Relaxed point defects in ZnMgAl2Ga2Te2Se6 (C2)

Each is one defect in a periodic cell, named by the atoms that it adds and removes. Nearby atoms may have rearranged, and its site needn't be the most stable one. Unless it was free, the lattice is the bulk crystal's, which may come from another functional.

Al in place of one Te atom (Al9Ga8Mg4Se24Te7Zn4, charge +1), relaxed in r2SCAN+rVV10:
56
Lattice="-8.2416 0 7.9882 -8.1988 0 -8.0595 -0.0214 -11.0588 8.0238" pbc="T T T"
Se -8.28 -1.376 -6.036
Mg -8.137 -5.242 -3.944
Se -8.261 -1.288 -2.208
Se -12.259 -1.393 -2.083
Se -3.952 -1.246 -2.059
Se -8.035 -6.721 -1.844
Ga -6.08 -2.385 -1.627
Te -10.216 -3.958 -0.262
Al -12.358 -0.039 -0.1
Al -8.035 -5.356 0.248
Al -6.564 -3.145 0.789
Se -4.32 -1.479 1.786
Ga -10.387 -2.644 1.929
Se -8.204 -1.375 1.886
Se -12.396 -1.323 1.914
Ga -6.312 -8.188 1.989
Se -8.373 -6.956 1.985
Ga -2.143 -2.656 1.981
Se -4.218 -6.899 2.087
Se -12.367 -6.779 2.087
Se -10.211 -9.505 3.845
Se -6.086 -3.971 3.838
Al -8.261 -10.933 3.902
Mg -4.067 -10.756 3.95
Se -6.329 -9.501 3.99
Mg -8.278 -5.386 3.988
Al -4.113 -5.391 3.969
Al -12.381 -5.279 4.001
Se -10.394 -3.907 3.981
Se -2.215 -3.944 3.998
Se -14.258 -3.838 4.274
Se -12.374 -6.913 5.819
Se -8.242 -1.355 5.797
Ga -10.274 -8.179 5.859
Se -4.063 -6.88 5.863
Ga -6.153 -2.592 5.887
Ga -1.887 -8.033 6.01
Se -8.192 -6.933 6.017
Te -14.417 -9.492 7.733
Te -10.33 -3.954 7.719
Zn -8.276 -10.957 7.805
Te -6.164 -9.405 7.796
Al -4.112 -11.006 7.91
Zn -8.279 -0.011 7.922
Zn -11.974 -5.9 7.965
Al -8.244 -5.561 7.976
Zn -4.102 -5.555 7.975
Te -10.366 -9.443 8.124
Te -6.198 -3.954 8.106
Te -2.08 -9.422 8.211
Ga -6.228 -8.07 10.03
Se -8.293 -6.801 10.017
Mg -4.168 -10.939 11.934
Al -8.167 -10.901 11.961
Se -6.269 -9.469 12.018
Se -10.064 -9.421 11.956

Al in place of one Te atom (Al9Ga8Mg4Se24Te7Zn4, charge +3), relaxed in r2SCAN+rVV10:
56
Lattice="-8.2416 0 7.9882 -8.1988 0 -8.0595 -0.0214 -11.0588 8.0238" pbc="T T T"
Se -8.312 -1.399 -5.986
Mg -8.272 -5.341 -3.989
Ga -6.09 -2.228 -2.589
Se -8.243 -1.349 -2.184
Se -12.278 -1.38 -2.064
Se -3.99 -1.336 -2.058
Se -8 -6.667 -1.819
Te -10.201 -3.855 -0.228
Zn -12.258 -5.513 -0.054
Al -12.382 -0.035 -0.07
Zn -0.039 -0.033 -0.015
Al -8.014 -5.224 0.187
Al -6.482 -3.174 1.586
Se -4.378 -1.504 1.813
Se -8.322 -6.843 1.914
Ga -6.318 -8.188 1.985
Se -12.316 -6.851 2.041
Ga -2.155 -2.709 1.997
Ga -10.405 -2.619 2
Se -12.4 -1.286 1.972
Se -8.215 -1.331 2.028
Se -4.207 -6.927 2.094
Se -10.22 -9.485 3.849
Mg -12.392 -10.902 3.913
Al -8.296 -10.905 3.891
Se -14.294 -4 3.884
Se -6.135 -4.037 3.943
Mg -4.033 -10.667 3.961
Se -6.356 -9.494 4.007
Al -4.088 -5.452 3.984
Al -12.3 -5.387 3.953
Mg -8.375 -5.44 4.03
Se -10.426 -3.899 4.041
Se -2.261 -3.93 4.048
Se -12.377 -6.929 5.837
Se -8.276 -1.342 5.843
Ga -10.272 -8.208 5.901
Se -4.058 -6.87 5.921
Se -8.193 -6.959 6.038
Ga -6.181 -2.527 5.97
Ga -1.882 -7.998 6.1
Te -14.445 -9.495 7.738
Te -10.322 -3.955 7.726
Te -6.184 -9.396 7.772
Zn -8.216 -10.992 7.895
Al -4.2 -11.026 7.926
Zn -11.951 -5.907 7.979
Al -8.232 -5.56 7.978
Te -10.343 -9.514 8.144
Te -6.183 -3.949 8.129
Te -2.115 -9.493 8.241
Ga -6.225 -8.076 10.032
Se -8.315 -6.859 9.975
Se -6.265 -9.417 12.048
Se -10.053 -9.348 12.036
Al -8.172 -10.831 12.057

Al in place of one Te atom (Al9Ga8Mg4Se24Te7Zn4, charge +5), loosely relaxed in r2SCAN+rVV10:
56
Lattice="-8.2416 0 7.9882 -8.1988 0 -8.0595 -0.0214 -11.0588 8.0238" pbc="T T T"
Se -8.227 -1.349 -6.015
Mg -8.284 -5.393 -4.036
Ga -6.131 -2.252 -2.624
Se -8.271 -1.349 -2.23
Se -12.231 -1.388 -2.084
Se -8.152 -7.002 -2.019
Se -4.03 -1.418 -2.016
Te -10.178 -3.897 -0.325
Al -12.311 -0.039 -0.1
Al -8.694 -5.94 -0.029
Se -12.351 -1.376 1.886
Se -4.123 -1.281 1.916
Ga -6.185 -8.274 1.964
Se -8.192 -6.896 1.988
Se -12.312 -6.844 2.004
Ga -10.427 -2.772 1.981
Ga -1.958 -2.775 2.025
Se -8.247 -1.247 1.985
Se -4.133 -6.933 2.056
Al -6.177 -2.257 2.48
Se -10.144 -9.396 3.794
Al -8.265 -10.869 3.874
Mg -4.071 -10.841 3.933
Al -3.992 -5.465 3.922
Al -12.319 -5.411 3.941
Se -14.327 -4.051 3.893
Se -6.289 -9.515 4.013
Mg -8.404 -5.375 4.003
Se -6.096 -4.021 4.009
Mg -12.302 -10.695 4.071
Se -10.455 -3.892 4.068
Se -2.208 -3.913 4.093
Se -12.345 -6.941 5.823
Se -8.287 -1.334 5.821
Ga -10.211 -8.165 5.869
Ga -2.092 -8.199 5.899
Se -4.142 -6.858 5.858
Se -8.147 -6.899 5.994
Ga -6.17 -2.454 6.085
Zn -8.199 -10.902 7.735
Te -14.385 -9.517 7.704
Te -6.176 -9.329 7.715
Te -10.311 -3.918 7.714
Al -4.228 -10.962 7.852
Zn -8.261 -0.005 7.939
Zn -11.901 -5.91 7.951
Al -8.228 -5.54 7.953
Zn -4.142 -5.518 7.952
Te -10.316 -9.474 8.123
Te -2.125 -9.493 8.164
Te -6.197 -3.916 8.192
Se -8.328 -6.874 9.925
Ga -6.228 -8.058 10.001
Se -10.177 -9.434 11.826
Se -6.297 -9.406 12.016
Al -8.227 -10.776 12.069

Al in place of one Te atom (Al9Ga8Mg4Se24Te7Zn4, charge -1), relaxed in r2SCAN+rVV10:
56
Lattice="-8.2416 0 7.9882 -8.1988 0 -8.0595 -0.0214 -11.0588 8.0238" pbc="T T T"
Se -8.244 -1.316 -5.961
Mg -8.178 -5.256 -3.957
Se -8.234 -1.265 -2.171
Se -12.296 -1.367 -2.065
Se -3.981 -1.207 -2.086
Se -8.154 -6.777 -1.896
Ga -6.082 -2.461 -1.811
Te -10.316 -3.914 -0.217
Al -12.367 -0.008 -0.086
Zn -12.325 -5.531 -0.003
Al -6.086 -4.042 0.048
Al -8.2 -5.4 0.146
Zn -4.134 -5.421 0.137
Se -4.228 -1.444 1.829
Se -12.42 -1.297 1.923
Ga -6.239 -8.078 2.036
Se -8.363 -6.929 2.009
Ga -10.362 -2.581 1.986
Ga -2.093 -2.636 1.985
Se -8.239 -1.348 2.024
Se -12.357 -6.829 2.12
Se -4.074 -6.964 2.159
Mg -4.11 -10.713 3.938
Se -10.242 -9.474 3.916
Se -6.074 -3.993 3.897
Al -8.28 -10.873 3.966
Se -6.346 -9.443 4.018
Mg -8.281 -5.352 4.009
Al -4.118 -5.426 3.997
Al -12.387 -5.318 4.029
Se -10.424 -3.91 4.006
Se -2.221 -3.939 4.023
Se -14.278 -3.861 4.068
Ga -10.321 -8.101 5.915
Se -4.107 -6.857 5.941
Se -12.344 -6.79 5.937
Ga -6.166 -2.625 5.917
Se -8.235 -1.334 5.859
Ga -1.978 -8.07 5.994
Se -8.196 -6.913 6.039
Te -14.413 -9.438 7.784
Te -6.178 -9.445 7.84
Te -10.213 -3.956 7.763
Zn -8.278 -11.031 7.94
Al -4.108 -11.037 7.942
Zn -0.033 -11.051 8.01
Al -8.223 -5.559 8.015
Te -10.356 -9.454 8.135
Te -2.088 -9.433 8.213
Te -6.196 -3.945 8.161
Se -8.28 -6.84 10.031
Ga -6.222 -8.111 10.073
Mg -4.177 -10.927 11.932
Al -8.236 -10.914 11.972
Se -10.114 -9.414 11.951
Se -6.304 -9.484 12.064

Al in place of one Te atom (Al9Ga8Mg4Se24Te7Zn4, charge -3), loosely relaxed in r2SCAN+rVV10:
56
Lattice="-8.2416 0 7.9882 -8.1988 0 -8.0595 -0.0214 -11.0588 8.0238" pbc="T T T"
Se -8.24 -1.323 -5.98
Mg -8.127 -5.283 -4.03
Se -8.241 -1.361 -2.179
Se -8.153 -6.818 -2.01
Se -4.07 -1.388 -1.984
Se -12.256 -1.345 -2.028
Ga -6.187 -3.134 -1.515
Te -10.166 -4.042 -0.231
Zn -8.249 -0.012 -0.185
Zn -12.299 -5.47 -0.057
Al -4.076 -0.028 -0.111
Zn -8.233 -11.025 -0.042
Al -7.693 -5.297 -0.013
Zn -4.837 -5.222 -0.012
Al -6.261 -3.431 0.94
Se -8.267 -6.903 1.867
Ga -10.303 -2.659 1.912
Se -12.347 -1.341 1.905
Se -12.347 -6.86 2.028
Ga -2.094 -2.641 1.973
Se -8.25 -1.284 2.026
Se -4.119 -1.271 1.963
Ga -6.218 -8.105 2.09
Se -4.147 -6.86 2.073
Se -10.168 -9.426 3.895
Al -12.371 -5.368 3.946
Mg -8.227 -5.35 3.869
Al -8.28 -10.947 4.017
Mg -12.331 -10.8 3.984
Se -6.316 -9.54 4.023
Al -4.098 -5.409 3.96
Se -14.226 -3.902 3.998
Se -10.391 -3.948 3.961
Se -6.038 -3.922 3.983
Se -2.182 -3.947 4.015
Mg -4.125 -10.917 4.061
Ga -10.3 -8.044 5.885
Ga -1.997 -8.038 5.929
Se -12.349 -6.789 5.866
Se -4.137 -6.837 5.9
Se -8.244 -1.316 5.872
Se -8.179 -6.845 5.983
Ga -6.152 -2.566 5.995
Te -14.374 -9.457 7.817
Te -6.164 -9.476 7.825
Te -10.415 -4.039 7.811
Al -12.331 -11.048 7.97
Al -8.305 -5.489 7.959
Te -10.306 -9.419 8.111
Te -2.099 -9.422 8.144
Te -6.227 -3.936 8.192
Ga -6.232 -8.104 10.024
Se -8.291 -6.838 9.95
Se -10.216 -9.459 11.931
Al -8.282 -10.882 11.983
Se -6.34 -9.459 12.043

Al in place of one Te atom (Al9Ga8Mg4Se24Te7Zn4, charge +2, atomic moments summing to 0.5 μB), relaxed in r2SCAN+rVV10:
56
Lattice="-8.2416 0 7.9882 -8.1988 0 -8.0595 -0.0214 -11.0588 8.0238" pbc="T T T"
Se -8.278 -1.404 -6.019
Mg -8.175 -5.244 -3.991
Se -8.253 -1.329 -2.151
Se -12.255 -1.383 -2.099
Se -3.997 -1.303 -1.99
Se -8.045 -6.738 -1.899
Ga -6.115 -2.483 -1.659
Te -10.211 -3.904 -0.271
Al -12.353 -0.042 -0.1
Al -8.112 -5.385 0.133
Al -6.443 -3.028 1.089
Se -4.319 -1.436 1.809
Se -8.309 -6.903 1.941
Se -12.4 -1.334 1.913
Se -8.215 -1.335 1.922
Ga -6.281 -8.221 1.984
Ga -2.14 -2.678 1.974
Ga -10.389 -2.638 1.954
Se -4.187 -6.936 2.087
Se -12.358 -6.772 2.071
Se -6.102 -3.957 3.744
Se -10.171 -9.519 3.832
Al -8.239 -10.969 3.924
Mg -12.371 -10.878 3.903
Al -4.107 -5.405 3.937
Mg -4.091 -10.81 3.984
Se -6.328 -9.513 4.003
Mg -8.308 -5.376 3.98
Al -12.365 -5.302 4
Se -10.404 -3.892 4.003
Se -2.238 -3.929 4.008
Se -14.269 -3.869 4.271
Ga -10.254 -8.198 5.849
Se -12.357 -6.937 5.81
Ga -6.159 -2.548 5.843
Se -8.257 -1.347 5.799
Se -4.074 -6.858 5.862
Ga -1.922 -8.05 5.997
Se -8.185 -6.929 5.993
Te -14.419 -9.507 7.725
Te -10.338 -3.96 7.706
Zn -8.264 -10.939 7.827
Te -6.167 -9.384 7.787
Al -4.125 -10.972 7.922
Zn -8.273 -0.031 7.945
Zn -11.929 -5.95 7.963
Al -8.242 -5.556 7.951
Zn -4.095 -5.537 7.972
Te -6.194 -3.942 8.044
Te -10.363 -9.446 8.126
Te -2.068 -9.421 8.218
Ga -6.228 -8.054 10.021
Se -8.3 -6.8 9.987
Al -8.177 -10.863 11.991
Se -10.106 -9.435 11.958
Se -6.283 -9.429 12.023

Al in place of one Te atom (Al9Ga8Mg4Se24Te7Zn4, charge +4, atomic moments summing to 0.4 μB), relaxed in r2SCAN+rVV10:
56
Lattice="-8.2416 0 7.9882 -8.1988 0 -8.0595 -0.0214 -11.0588 8.0238" pbc="T T T"
Se -8.195 -1.359 -6.013
Mg -8.293 -5.386 -4.044
Ga -6.128 -2.228 -2.613
Se -8.276 -1.337 -2.232
Se -12.233 -1.398 -2.075
Se -8.132 -6.979 -2.02
Se -4.014 -1.403 -2.041
Te -10.199 -3.92 -0.322
Al -12.33 -0.046 -0.104
Al -8.708 -5.942 -0.024
Se -12.394 -1.376 1.882
Se -8.301 -1.279 1.936
Se -4.081 -1.293 1.876
Ga -6.182 -8.248 1.952
Se -12.307 -6.854 1.994
Se -8.207 -6.9 1.995
Ga -10.417 -2.718 1.955
Ga -1.988 -2.718 1.995
Se -4.123 -6.928 2.056
Al -6.177 -1.89 2.949
Se -10.163 -9.425 3.817
Al -8.262 -10.871 3.865
Mg -4.057 -10.829 3.914
Al -12.32 -5.405 3.919
Al -4.029 -5.447 3.923
Se -14.329 -4.043 3.915
Mg -12.332 -10.759 4.016
Se -6.286 -9.507 3.993
Mg -8.382 -5.357 4
Se -6.098 -4.058 4.014
Se -10.455 -3.894 4.024
Se -2.215 -3.915 4.045
Se -12.355 -6.918 5.815
Se -4.124 -6.886 5.832
Se -8.277 -1.358 5.837
Ga -10.226 -8.156 5.862
Ga -2.057 -8.205 5.882
Se -8.152 -6.909 5.983
Ga -6.16 -2.526 6.051
Te -14.393 -9.511 7.704
Te -6.179 -9.36 7.74
Te -10.293 -3.924 7.71
Zn -8.212 -10.936 7.782
Al -4.216 -10.989 7.869
Zn -11.897 -5.894 7.948
Al -8.226 -5.557 7.948
Zn -4.15 -5.55 7.924
Zn -8.257 -0.02 7.942
Te -10.326 -9.485 8.091
Te -2.121 -9.498 8.132
Te -6.196 -3.946 8.198
Se -8.339 -6.884 9.925
Ga -6.23 -8.056 10.003
Se -10.131 -9.479 11.851
Al -8.174 -10.865 12.014
Se -6.298 -9.383 12.014

Al in place of one Te atom (Al9Ga8Mg4Se24Te7Zn4, charge -2, atomic moments summing to 0.4 μB), loosely relaxed in r2SCAN+rVV10:
56
Lattice="-8.2416 0 7.9882 -8.1988 0 -8.0595 -0.0214 -11.0588 8.0238" pbc="T T T"
Se -8.23 -1.307 -5.98
Mg -8.151 -5.26 -3.977
Se -8.236 -1.304 -2.18
Se -12.272 -1.354 -2.047
Se -4.012 -1.284 -2.041
Se -8.158 -6.808 -1.948
Ga -6.11 -2.661 -1.704
Te -10.29 -3.983 -0.225
Zn -8.253 0 -0.12
Zn -12.345 -5.53 -0.021
Al -8.074 -5.409 0.095
Zn -4.341 -5.336 0.113
Al -6.192 -3.833 0.45
Se -4.175 -1.356 1.897
Se -12.381 -1.321 1.91
Se -8.34 -6.957 1.976
Ga -10.323 -2.616 1.952
Ga -2.087 -2.615 1.987
Se -8.222 -1.344 2.016
Ga -6.224 -8.093 2.056
Se -4.086 -6.946 2.137
Se -12.36 -6.843 2.098
Mg -12.355 -10.869 3.925
Se -10.212 -9.45 3.918
Mg -8.236 -5.335 3.937
Se -6.05 -3.928 3.887
Al -8.281 -10.901 3.979
Mg -4.122 -10.806 3.982
Se -6.334 -9.487 4.024
Al -4.122 -5.409 3.973
Al -12.387 -5.331 4.01
Se -14.256 -3.861 4.033
Se -10.406 -3.931 3.981
Se -2.204 -3.944 4.011
Ga -10.311 -8.058 5.906
Ga -2 -8.055 5.947
Se -12.355 -6.776 5.926
Se -4.137 -6.848 5.915
Ga -6.152 -2.615 5.941
Se -8.237 -1.335 5.859
Se -8.181 -6.869 6.011
Te -6.173 -9.458 7.836
Te -14.392 -9.441 7.794
Te -10.273 -3.964 7.785
Al -4.104 -11.055 7.941
Al -12.361 -11.058 7.95
Al -8.253 -5.53 7.996
Te -10.33 -9.44 8.117
Te -2.094 -9.425 8.165
Te -6.213 -3.938 8.182
Se -8.288 -6.834 10.006
Ga -6.232 -8.11 10.058
Se -10.164 -9.447 11.934
Al -8.261 -10.918 11.966
Se -6.329 -9.48 12.053
Zn -8.273 -11.036 15.981

Ga in place of one Mg atom (Al16Ga17Mg7Se48Te16Zn8, charge +1), relaxed in r2SCAN+rVV10:
112
Lattice="-8.2416 -11.0588 7.9882 8.2416 -11.0588 -7.9882 8.1988 -11.0588 8.0595" pbc="T T T"
Ga 6.143 -13.648 -5.948
Se 8.234 -12.391 -5.891
Se 6.303 -9.478 -4.066
Al 4.12 -16.413 -3.994
Mg 8.232 -16.356 -3.975
Se 10.415 -14.979 -4.016
Se 6.048 -14.979 -3.936
Se 4.112 -17.905 -2.09
Se 8.232 -12.392 -2.062
Se 4.137 -6.863 -2.079
Ga 6.206 -19.153 -2.021
Se 12.343 -17.897 -2.046
Se 4.176 -12.402 -1.962
Se 8.287 -17.924 -1.941
Te 2.089 -9.43 -0.171
Te 2.062 -20.506 -0.146
Te 10.293 -20.503 -0.127
Te 6.188 -14.987 -0.139
Al 4.114 -22.111 0.028
Zn 8.206 -22.081 0.049
Zn 4.11 -16.573 0.005
Al 8.226 -16.593 0.039
Al 0 -16.547 0.014
Al 4.108 -11.053 0.007
Zn 0.014 -11.02 -0.013
Te 6.131 -20.49 0.207
Te 14.351 -20.533 0.222
Te 2.044 -14.969 0.193
Te 10.255 -14.978 0.227
Te 6.16 -9.449 0.182
Te 2.031 -3.927 0.175
Se 4.049 -23.458 1.998
Se 12.26 -23.472 2.023
Se 8.168 -17.919 2.023
Ga -2.016 -13.605 2.024
Se 4.043 -12.378 1.995
Se -0.064 -6.863 1.977
Ga 6.13 -24.692 2.081
Se 8.213 -23.43 2.138
Ga 2.031 -19.21 2.103
Ga 10.239 -19.169 2.103
Se -0.068 -17.89 2.066
Se 4.088 -17.922 2.115
Se 12.347 -17.921 2.148
Ga 6.108 -13.637 2.078
Se 8.206 -12.39 2.148
Se 0.05 -12.349 2.103
Ga 2.017 -8.094 2.058
Se 4.111 -6.847 2.125
Al 4.102 -27.473 4.03
Mg 8.21 -27.429 4.048
Se 10.385 -26.042 4.014
Al -0.009 -21.981 4.012
Mg 4.115 -21.906 4.043
Al 8.21 -21.946 4.048
Se 6.279 -20.51 3.99
Al -4.09 -16.47 3.996
Al 4.069 -16.469 4.027
Ga -0.01 -16.408 4.013
Mg 8.21 -16.34 4.048
Se -2.06 -15.042 4.045
Se 2.039 -15.041 3.98
Se 10.45 -14.995 4.015
Al -0.011 -10.859 4.011
Mg -4.118 -10.809 3.997
Mg 4.097 -10.809 4.028
Se -1.941 -9.431 3.955
Se 6.286 -9.441 3.993
Se 6.036 -26.042 4.083
Mg 12.307 -21.905 4.054
Se 1.919 -20.537 4.102
Se 10.141 -20.511 4.106
Se 5.97 -14.995 4.081
Se 1.919 -9.431 4.068
Ga -2.047 -19.211 5.922
Se 4.076 -17.918 5.947
Ga -6.127 -13.637 5.946
Se 8.217 -12.389 5.947
Se -0.07 -12.349 5.921
Ga 6.182 -30.22 6.004
Ga 2.082 -24.707 5.984
Ga 10.291 -24.691 6.015
Se 8.208 -23.429 5.959
Ga 6.182 -19.169 5.994
Se 0.051 -17.891 5.96
Ga 1.996 -13.605 6
Se -4.061 -12.38 6.029
Se 4.104 -12.417 6.04
Se 8.263 -28.978 6.12
Se 4.164 -23.474 6.073
Se 8.254 -17.921 6.072
Te -2.066 -14.968 7.83
Te 6.163 -26.021 7.878
Te 2.068 -20.532 7.874
Te 6.165 -14.978 7.869
Zn 4.084 -27.625 8.043
Zn -0.01 -22.119 8.029
Al 4.112 -22.136 8.048
Zn -4.131 -16.572 8.018
Zn 4.095 -16.566 8.041
Al -0.019 -16.545 8.01
Al 4.066 -11.078 8.034
Al 8.195 -16.593 8.056
Zn 8.191 -11.058 8.052
Te 6.125 -20.503 8.223
Te 2.017 -14.961 8.205
Se 4.076 -23.473 10.044
Se -0.083 -17.917 9.964
Ga 1.998 -19.16 10.08
Se 4.08 -17.898 10.142
Al -0.032 -21.948 12.036
Se 1.892 -20.5 12.09

Al in place of one Mg atom (Al17Ga16Mg7Se48Te16Zn8, charge +1), relaxed in r2SCAN+rVV10:
112
Lattice="-8.2416 -11.0588 7.9882 8.2416 -11.0588 -7.9882 8.1988 -11.0588 8.0595" pbc="T T T"
Ga 6.142 -13.646 -5.948
Se 8.233 -12.389 -5.891
Se 6.301 -9.476 -4.068
Mg 8.231 -16.355 -3.976
Se 10.414 -14.979 -4.016
Se 6.047 -14.979 -3.937
Se 4.112 -17.903 -2.091
Se 8.231 -12.39 -2.064
Se 4.128 -6.863 -2.078
Ga 6.205 -19.152 -2.022
Se 12.341 -17.897 -2.046
Se 4.176 -12.4 -1.965
Se 8.286 -17.922 -1.941
Te 2.089 -9.428 -0.172
Te 2.062 -20.504 -0.145
Te 10.291 -20.502 -0.127
Te 6.187 -14.985 -0.141
Al 4.113 -22.11 0.028
Zn 8.204 -22.079 0.049
Zn 4.109 -16.571 0.003
Al 8.225 -16.592 0.038
Al -0.003 -16.541 0.012
Al 4.107 -11.052 0.006
Zn 0.014 -11.018 -0.015
Te 6.129 -20.488 0.206
Te 14.348 -20.532 0.222
Te 2.044 -14.965 0.192
Te 10.254 -14.977 0.226
Te 6.157 -9.448 0.179
Te 2.031 -3.926 0.175
Se 4.047 -23.456 1.999
Se 12.259 -23.472 2.021
Se 8.166 -17.918 2.023
Ga -2.015 -13.601 2.017
Se 4.04 -12.378 1.993
Se -0.065 -6.862 1.976
Ga 6.128 -24.69 2.081
Se 8.212 -23.43 2.137
Ga 2.037 -19.209 2.104
Ga 10.237 -19.167 2.102
Se -0.051 -17.868 2.074
Se 4.095 -17.922 2.113
Se 12.345 -17.92 2.148
Ga 6.105 -13.636 2.077
Se 8.203 -12.388 2.146
Se 0.051 -12.347 2.101
Ga 2.016 -8.093 2.057
Se 4.11 -6.846 2.125
Al 4.101 -27.472 4.03
Mg 8.209 -27.428 4.048
Se 10.384 -26.04 4.013
Al -0.01 -21.978 4.011
Mg 4.114 -21.905 4.044
Al 8.209 -21.945 4.047
Se 6.279 -20.509 3.99
Al -4.091 -16.47 3.998
Al 4.068 -16.469 4.024
Al -0.011 -16.41 4.012
Mg 8.209 -16.338 4.048
Se -2.046 -15.063 4.024
Se 2.023 -15.062 3.998
Se 10.45 -14.994 4.016
Al -0.012 -10.858 4.011
Mg -4.118 -10.808 3.999
Mg 4.096 -10.808 4.026
Se -1.941 -9.429 3.955
Se 6.284 -9.44 3.993
Al 12.318 -27.471 4.064
Se 6.035 -26.041 4.083
Mg 12.305 -21.905 4.052
Se 1.92 -20.535 4.103
Se 10.139 -20.51 4.105
Se 5.968 -14.995 4.078
Se 1.918 -9.43 4.068
Ga -2.056 -19.21 5.92
Se 0.032 -17.87 5.949
Se 4.076 -17.917 5.946
Ga -6.126 -13.636 5.946
Se 8.218 -12.388 5.947
Se -0.072 -12.347 5.921
Ga 6.181 -30.22 6.004
Ga 2.081 -24.706 5.983
Ga 10.292 -24.69 6.014
Se 8.208 -23.428 5.958
Ga 6.182 -19.167 5.993
Ga 1.994 -13.601 6.005
Se -4.06 -12.379 6.03
Se 4.102 -12.415 6.038
Se 8.261 -28.976 6.121
Se 4.163 -23.475 6.073
Se 8.254 -17.92 6.071
Te -2.068 -14.965 7.83
Te 6.158 -26.017 7.871
Te 2.07 -20.531 7.872
Te 6.165 -14.978 7.869
Zn 4.082 -27.625 8.042
Zn -0.011 -22.116 8.027
Al 4.112 -22.135 8.047
Zn -4.132 -16.571 8.018
Zn 4.095 -16.566 8.041
Al -0.019 -16.54 8.01
Al 4.065 -11.077 8.033
Al 8.194 -16.592 8.055
Zn 8.19 -11.056 8.053
Te 6.126 -20.502 8.222
Te 2.018 -14.959 8.21
Se 4.077 -23.472 10.044
Se -0.082 -17.914 9.962
Ga 1.997 -19.16 10.078
Se 4.079 -17.897 10.141
Al -0.032 -21.947 12.035
Se 1.892 -20.499 12.089

Mg in place of one Al atom (Al15Ga16Mg9Se48Te16Zn8, charge -1), relaxed in r2SCAN+rVV10:
112
Lattice="-8.2416 -11.0588 7.9882 8.2416 -11.0588 -7.9882 8.1988 -11.0588 8.0595" pbc="T T T"
Se 8.24 -12.451 -5.971
Se 6.183 -9.347 -4.065
Mg 8.231 -16.327 -3.977
Se 6.045 -14.97 -3.966
Se 10.417 -14.969 -3.984
Mg 4.131 -10.809 -4.004
Se 4.124 -17.893 -2.093
Se 4.073 -6.812 -2.058
Ga 6.204 -19.164 -2.023
Se 12.352 -17.905 -2.047
Se 8.22 -12.451 -1.98
Se 4.17 -12.392 -1.966
Se 8.274 -17.915 -1.949
Te 2.079 -20.512 -0.157
Te 6.199 -14.975 -0.158
Te 2.08 -9.455 -0.164
Te 10.299 -20.503 -0.132
Zn 8.225 -22.096 0.035
Al 0.018 -16.604 0.01
Zn 4.127 -16.552 0.009
Al 8.228 -16.587 0.042
Al 4.122 -11.063 0.02
Zn 8.217 -11.08 0.021
Zn 0.005 -0.021 0.017
Al 12.333 -22.115 0.059
Te 6.142 -20.516 0.2
Te 14.375 -20.514 0.24
Te 2.039 -14.976 0.176
Te 6.142 -9.455 0.196
Te 2.024 -3.917 0.196
Te 10.276 -15.012 0.252
Se 4.051 -23.451 2.003
Se 12.272 -23.463 2.021
Se -0.012 -17.945 1.971
Se 8.152 -17.934 2.016
Ga -2.092 -13.649 2.043
Se 4.049 -12.41 1.995
Se -0.054 -6.858 1.985
Ga 6.122 -24.69 2.081
Ga 14.373 -24.691 2.062
Se 8.21 -23.43 2.142
Ga 2.091 -19.181 2.091
Ga 10.236 -19.166 2.101
Se 4.15 -17.87 2.094
Ga 6.134 -13.643 2.074
Se -0.01 -12.375 2.106
Ga 2.017 -8.105 2.059
Se 4.096 -6.834 2.13
Se 12.316 -17.902 2.168
Se 8.211 -12.375 2.151
Al 4.09 -27.467 4.042
Mg 8.21 -27.415 4.048
Se 10.39 -26.038 4.008
Mg -0.009 -21.91 4.013
Mg 4.091 -21.867 4.041
Al 8.211 -21.939 4.047
Se 6.287 -20.512 3.992
Al -4.131 -16.42 4.006
Mg -0.01 -16.398 4.012
Al 4.111 -16.42 4.018
Mg 8.21 -16.359 4.047
Se -2.185 -14.996 4.047
Se 2.165 -14.996 3.978
Se 10.387 -14.972 4.009
Al -0.01 -10.887 4.012
Mg -4.125 -10.832 4.003
Mg 4.104 -10.832 4.021
Se -1.941 -9.452 3.956
Se 6.283 -9.451 3.988
Al 12.329 -27.468 4.054
Se 6.03 -26.039 4.088
Se 10.134 -20.512 4.105
Se 2.04 -20.404 4.103
Se 6.034 -14.973 4.09
Se 1.921 -9.452 4.068
Ga -2.109 -19.185 5.936
Se 4.103 -17.903 5.927
Se -0.01 -12.376 5.917
Se 8.208 -12.375 5.945
Ga 6.188 -30.238 6.004
Ga 2.045 -24.69 6.035
Ga 10.299 -24.691 6.015
Se 8.21 -23.43 5.952
Ga 6.185 -19.165 5.994
Ga 2.072 -13.65 5.981
Se -4.07 -12.408 6.029
Se 8.259 -28.984 6.077
Se 4.147 -23.463 6.075
Se -0.01 -17.944 6.054
Se 8.268 -17.932 6.08
Se 4.14 -12.391 6.061
Te -2.059 -14.975 7.848
Te 6.144 -15.012 7.844
Te 6.181 -26.055 7.878
Te 2.047 -20.514 7.859
Al 4.087 -22.116 8.036
Zn -4.146 -16.553 8.014
Al -0.039 -16.603 8.015
Zn 4.082 -16.583 8.031
Al -4.144 -11.063 8.005
Zn 4.097 -27.641 8.051
Zn 8.196 -22.096 8.059
Al 8.193 -16.586 8.055
Te 6.122 -20.503 8.228
Te 1.999 -14.998 8.206
Se 4.037 -23.451 10.023
Se -0.082 -17.925 10.007
Ga 1.989 -19.178 10.081
Se 4.068 -17.906 10.142
Al -0.032 -21.953 12.036
Se 1.895 -20.511 12.097
Ga 2.045 -24.701 14.012
